Relaxed crystal structures

MnCrF6 (I4/mmm), relaxed in r2SCAN:
{"group": "I4/mmm", "cell": {"a": 5.334, "c": 7.849}, "sites": [["Mn", "2a", 0, 0, 0], ["Cr", "2b", 0, 0, 0.5], ["F", "8h", 0.2457, 0.2457, 0], ["F", "4e", 0, 0, 0.261]]}

K2CuMnF6 (I4/mmm), relaxed in r2SCAN:
{"group": "I4/mmm", "cell": {"a": 5.831, "c": 8.024}, "sites": [["K", "4d", 0, 0.5, 0.25], ["Mn", "2a", 0, 0, 0], ["Cu", "2b", 0, 0, 0.5], ["F", "8h", 0.2443, 0.2443, 0], ["F", "4e", 0, 0, 0.2566]]}

CuMnF6 (I4/mmm), relaxed in r2SCAN:
{"group": "I4/mmm", "cell": {"a": 5.41, "c": 7.435}, "sites": [["Mn", "2a", 0, 0, 0], ["Cu", "2b", 0, 0, 0.5], ["F", "8h", 0.2364, 0.2364, 0], ["F", "4e", 0, 0, 0.2455]]}

CuMnF6 (I4/mmm), relaxed in r2SCAN:
{"group": "I4/mmm", "cell": {"a": 5.27, "c": 7.828}, "sites": [["Mn", "2a", 0, 0, 0], ["Cu", "2b", 0, 0, 0.5], ["F", "8h", 0.2445, 0.2445, 0], ["F", "4e", 0, 0, 0.2291]]}

Sr2MnNbO6 (I4/mmm), relaxed in r2SCAN:
{"group": "I4/mmm", "cell": {"a": 5.496, "c": 8.305}, "sites": [["Sr", "4d", 0, 0.5, 0.25], ["Mn", "2a", 0, 0, 0], ["Nb", "2b", 0, 0, 0.5], ["O", "8h", 0.2453, 0.2453, 0], ["O", "4e", 0, 0, 0.2637]]}

Sr2MnSbO6 (I4/mmm), relaxed in r2SCAN:
{"group": "I4/mmm", "cell": {"a": 5.526, "c": 8.164}, "sites": [["Sr", "4d", 0, 0.5, 0.25], ["Mn", "2a", 0, 0, 0], ["Sb", "2b", 0, 0, 0.5], ["O", "8h", 0.2462, 0.2462, 0], ["O", "4e", 0, 0, 0.261]]}

K2MnIO6 (I4/mmm), relaxed in r2SCAN:
{"group": "I4/mmm", "cell": {"a": 5.409, "c": 8.423}, "sites": [["K", "4d", 0, 0.5, 0.25], ["Mn", "2a", 0, 0, 0], ["I", "2b", 0, 0, 0.5], ["O", "8h", 0.2506, 0.2506, 0], ["O", "4e", 0, 0, 0.2812]]}

La2MnAlO6 (I4/mmm), relaxed in r2SCAN:
{"group": "I4/mmm", "cell": {"a": 5.36, "c": 7.942}, "sites": [["La", "4d", 0, 0.5, 0.25], ["Mn", "2a", 0, 0, 0], ["Al", "2b", 0, 0, 0.5], ["O", "8h", 0.2506, 0.2506, 0], ["O", "4e", 0, 0, 0.2669]]}

La2MnGaO6 (I4/mmm), relaxed in r2SCAN:
{"group": "I4/mmm", "cell": {"a": 5.445, "c": 7.976}, "sites": [["La", "4d", 0, 0.5, 0.25], ["Mn", "2a", 0, 0, 0], ["Ga", "2b", 0, 0, 0.5], ["O", "8h", 0.2465, 0.2465, 0], ["O", "4e", 0, 0, 0.261]]}

Ba2MnSbO6 (I4/mmm), relaxed in r2SCAN:
{"group": "I4/mmm", "cell": {"a": 5.617, "c": 8.518}, "sites": [["Ba", "4d", 0, 0.5, 0.25], ["Mn", "2a", 0, 0, 0], ["Sb", "2b", 0, 0, 0.5], ["O", "8h", 0.2447, 0.2447, 0], ["O", "4e", 0, 0, 0.2706]]}
